Relaxed point defects in ZnSi5Ga2P12Cu3As (P1)

Each is one defect in a periodic cell, named by the atoms that it adds and removes. Nearby atoms may have rearranged, and its site needn't be the most stable one. Unless it was free, the lattice is the bulk crystal's, which may come from another functional.

One Cu vacancy (As4Cu11Ga8P48Si20Zn4), relaxed in r2SCAN:
95
Lattice="-10.6475 0.012 0.0045 5.3192 10.6311 -0.0008 -18.6807 2.6798 -15.6421" pbc="T T T"
Zn -24.042 2.705 -15.632
P -22.66 4.067 -14.284
As -25.358 6.695 -14.312
As -20.049 6.693 -14.305
P -22.656 9.39 -14.286
P -17.322 9.375 -14.281
As -14.71 11.999 -14.312
P -17.25 4.038 -14.192
As -20.16 12.057 -14.129
P -18.631 5.313 -13.08
P -18.655 10.668 -13.073
Cu -21.387 2.757 -12.97
P -23.964 5.337 -13.027
Cu -21.386 8.093 -12.962
Cu -16.069 8.054 -12.966
P -13.325 10.642 -13.028
P -14.595 3.934 -11.882
P -12.051 12.045 -11.881
P -19.915 3.987 -11.794
P -17.391 6.677 -11.79
P -12.048 6.703 -11.784
P -19.909 9.318 -11.79
P -14.607 9.282 -11.786
P -17.383 12.008 -11.786
Si -18.648 2.64 -10.46
Si -13.337 2.694 -10.457
Ga -15.959 5.293 -10.485
Ga -10.689 10.69 -10.481
Ga -21.302 5.346 -10.431
Si -18.658 7.989 -10.432
Si -13.336 7.983 -10.421
Ga -15.989 10.653 -10.428
P -17.353 3.943 -9.118
P -12.028 3.948 -9.098
P -14.638 6.698 -9.096
P -9.303 6.715 -9.079
P -17.358 9.267 -9.089
P -12.027 9.281 -9.107
P -14.63 12.036 -9.082
P -9.308 12.039 -9.104
Cu -13.328 5.328 -7.851
Cu -7.996 5.314 -7.862
Cu -8.011 10.65 -7.86
Si -15.992 2.678 -7.82
Si -10.668 2.671 -7.812
Si -15.995 7.983 -7.813
Si -10.672 8.001 -7.815
Cu -13.33 10.647 -7.847
P -17.279 1.303 -6.574
P -11.962 1.297 -6.576
P -14.699 4.048 -6.575
P -9.372 4.045 -6.579
P -11.962 6.62 -6.58
P -6.639 6.602 -6.576
P -9.375 9.37 -6.576
P -4.058 9.353 -6.581
Ga -13.332 2.67 -5.194
Ga -8.008 2.662 -5.201
Si -10.665 5.334 -5.221
Si -5.34 5.322 -5.216
Ga -8.01 7.984 -5.201
Ga -2.685 7.979 -5.202
Si -5.35 10.64 -5.216
Si -10.667 10.652 -5.212
P -9.384 1.285 -3.857
P -6.627 4.043 -3.868
P -11.948 4.057 -3.867
P -9.388 6.61 -3.856
P -4.062 6.604 -3.856
P -6.636 9.364 -3.859
P -1.305 9.362 -3.87
P -14.706 1.295 -3.844
Cu -10.678 2.667 -2.606
Cu -5.359 2.66 -2.599
Si -8.004 5.317 -2.597
Si -2.672 5.322 -2.592
Cu -5.347 7.991 -2.601
Cu -0.028 7.984 -2.605
Si -8.01 10.636 -2.569
Si -2.679 10.633 -2.585
P -9.297 3.97 -1.354
P -3.97 3.968 -1.362
P -6.741 6.696 -1.353
P -6.739 1.373 -1.329
P -1.398 1.36 -1.331
P -1.415 6.702 -1.338
P -3.969 9.288 -1.339
P 1.324 9.291 -1.324
Zn -5.28 5.399 -0.075
Zn 0.04 5.389 -0.077
Zn -10.551 0.113 -0.021
Si -8.055 2.646 -0.021
Si -2.708 2.652 -0.047
Si -2.677 8.004 -0.007
Si 2.614 7.967 -0.048
